Relaxed surfaces of KCsIn2Sb8 (C2)

Miller indices refer to the conventional cell with roughly a = 11.9 Å, b = 5.1 Å, c = 15.6 Å, beta = 105.6°. A slab's termination, or an adsorbate's site, needn't be the most stable one. Unless it was free, the lattice is the bulk crystal's, which may come from another functional.

A (001) slab (2 Cs, 4 In, 2 K and 16 Sb atoms), relaxed in r2SCAN+rVV10 with the first 10 atoms held:
24
Lattice="6.4642 0 0 -2.3685 9.4408 0 0 0 31.3576" pbc="T T F"
Sb 1.34 1.59 13.329
Sb 3.388 6.31 13.329
Sb 5.112 4.111 13.536
Sb 0.695 8.832 13.536
K 1.803 4.157 15.679
K 3.851 8.877 15.679
Sb 3.926 1.821 17.822
Sb -0.49 6.542 17.822
Sb 0.246 2.065 18.028
Sb 2.294 6.785 18.028
Cs 4.328 0.386 8.468
Sb 1.836 2.727 10.757
Sb 3.88 7.48 10.78
Sb 4.641 3.02 10.948
Sb 0.204 7.67 10.953
In 0.994 5.165 12.11
In 5.403 0.487 12.178
In 3.147 4.282 19.193
In -1.341 8.969 19.27
Sb 3.41 0.637 20.394
Sb -0.954 5.474 20.422
Sb 0.748 3.249 20.574
Sb 2.786 7.901 20.603
Cs 3.824 3.374 22.882

A (001) slab (2 Cs, 4 In, 2 K and 16 Sb atoms), relaxed in r2SCAN+rVV10:
24
Lattice="5.1455 0 0 0 11.8604 0 0 0 31.3576" pbc="T T F"
Cs 0.506 9.724 8.529
Sb 1.9 0.606 10.774
Sb 0.55 3.065 10.823
Sb 4.486 6.545 10.763
Sb 3.152 8.986 11.048
In 2.558 4.748 12.031
In 0.001 10.751 12.206
Sb 3.144 0.639 13.335
Sb 0.597 6.503 13.315
Sb 4.511 3.078 13.432
Sb 1.884 8.973 13.592
K 0.604 0 15.679
K 3.209 5.93 15.679
Sb 1.884 2.888 17.766
Sb 4.511 8.782 17.925
Sb 0.597 5.358 18.042
Sb 3.144 11.222 18.023
In 0.001 1.11 19.151
In 2.558 7.112 19.327
Sb 3.152 2.875 20.309
Sb 0.55 8.795 20.534
Sb 4.486 5.315 20.595
Sb 1.9 11.254 20.584
Cs 0.506 2.137 22.829

A (001) slab (1 Cs, 2 In, 1 K and 8 Sb atoms), relaxed in r2SCAN+rVV10 with the first 4 atoms held:
12
Lattice="5.1455 0 0 -2.5727 5.9302 0 0 0 28.7807" pbc="T T F"
In 2.573 4.782 12.131
Sb 3.154 0.596 13.329
Sb -0.661 3.053 13.536
K 0.614 0 15.679
Cs 3.07 3.828 8.335
Sb 1.93 0.601 10.738
Sb 0.559 3.045 10.943
Sb 1.968 2.795 17.657
Sb 0.637 5.257 17.848
In 0.042 1.099 19.142
Sb 3.165 2.793 20.254
Sb -0.612 5.257 20.388

A (112) slab (3 Cs, 6 In, 3 K and 24 Sb atoms), relaxed in r2SCAN+rVV10 with the first 12 atoms held:
36
Lattice="6.4642 0 0 -0.2404 18.6503 0 0 0 25.9213" pbc="T T F"
Sb 3.708 2.791 11.981
Cs 2.05 15.223 12.224
Sb 0.528 0.058 12.267
K 2.124 5.961 12.31
Sb 3.76 11.809 12.278
Sb 4.208 0.059 12.599
Sb 0.566 9.095 12.59
Sb 4.247 9.074 12.909
In 1.315 2.504 13.605
Sb 5.432 4.267 13.624
In 1.374 11.56 13.901
Sb 5.467 13.287 13.94
Sb 5.759 0.056 8.115
Sb 6.192 16.011 8.244
Sb 5.819 9.051 8.434
Cs 4.293 12.523 8.462
K 4.472 3.302 8.563
Sb 0.04 6.36 8.6
Sb 2.374 15.857 8.596
Sb 2.69 6.244 8.944
Sb 1.071 1.435 9.804
In 3.167 18.331 9.782
In 3.462 8.734 10.093
Sb 1.106 10.465 10.118
Sb 1.793 5.638 15.913
Sb 4.946 2.745 16.018
Sb 1.779 14.61 16.234
Sb 4.96 11.776 16.336
Cs 0.18 18.078 16.264
Sb 2.17 2.843 16.364
K 0.242 8.781 16.384
Sb 2.19 11.817 16.676
In 5.539 5.371 16.888
In 5.542 14.395 17.228
Sb 3.523 7.099 17.579
Sb 3.501 16.104 17.865

A (112) slab (3 Cs, 6 In, 3 K and 24 Sb atoms), relaxed in r2SCAN+rVV10 with the first 12 atoms held:
36
Lattice="6.4642 0 0 -0.2404 18.6503 0 0 0 25.9213" pbc="T T F"
Sb 3.708 2.791 11.981
Cs 2.05 15.223 12.224
Sb 0.528 0.058 12.267
K 2.124 5.961 12.31
Sb 3.76 11.809 12.278
Sb 4.208 0.059 12.599
Sb 0.566 9.095 12.59
Sb 4.247 9.074 12.909
In 1.315 2.504 13.605
Sb 5.432 4.267 13.624
In 1.374 11.56 13.901
Sb 5.467 13.287 13.94
Sb 5.764 0.068 8.123
Sb 5.813 9.061 8.445
Sb 6.171 16.015 8.371
Cs 4.268 12.534 8.45
K 4.459 3.321 8.561
Sb 2.368 15.885 8.603
Sb 0.014 6.365 8.719
Sb 2.679 6.269 8.945
Sb 1.057 1.454 9.82
In 3.169 18.363 9.78
In 3.452 8.763 10.089
Sb 1.084 10.483 10.132
Sb 1.836 5.622 15.894
Sb 4.963 2.713 15.995
Sb 1.818 14.594 16.213
Cs 0.203 18.057 16.241
K 0.272 8.761 16.346
Sb 4.975 11.746 16.314
Sb 2.191 2.839 16.364
Sb 2.209 11.813 16.674
In 5.573 5.326 16.875
In 5.573 14.352 17.216
Sb 3.555 7.057 17.593
Sb 3.53 16.068 17.874

A (101) slab (3 Cs, 6 In, 3 K and 24 Sb atoms), relaxed in r2SCAN+rVV10 with the first 12 atoms held:
36
Lattice="5.1455 0 0 0 21.9624 0 0 0 28.3065" pbc="T T F"
Sb 0.581 18.791 12.234
In 0 10.028 12.342
Sb 3.136 7.968 12.667
Sb 1.912 16.854 13.759
Sb 4.49 20.533 14.114
Cs 3.071 2.307 14.153
Sb 4.49 6.043 14.193
K 0.614 13.288 14.153
Sb 1.912 9.722 14.548
Sb 3.136 18.608 15.64
In 0 16.547 15.965
Sb 0.581 7.784 16.072
Sb 3.809 1.827 8.429
Sb 0.395 12.249 8.546
In 2.015 14.641 8.795
Sb 1.494 2.853 9.728
Sb 4.455 21.333 9.735
K 3.342 17.617 10.032
Sb 1.847 10.411 10.133
Cs 0.427 6.584 10.181
Sb 4.46 14.018 10.499
Sb 0.606 0.989 11.667
In 2.584 20.886 11.917
Sb 3.127 12.102 12.052
Sb 3.127 14.474 16.254
In 2.584 5.69 16.389
Sb 0.606 3.624 16.639
Sb 4.46 12.557 17.808
Cs 0.427 19.992 18.126
Sb 1.847 16.165 18.173
K 3.342 8.958 18.275
Sb 1.494 1.76 18.578
Sb 4.455 5.243 18.571
In 2.015 11.935 19.511
Sb 0.395 14.326 19.761
Sb 3.809 2.786 19.877
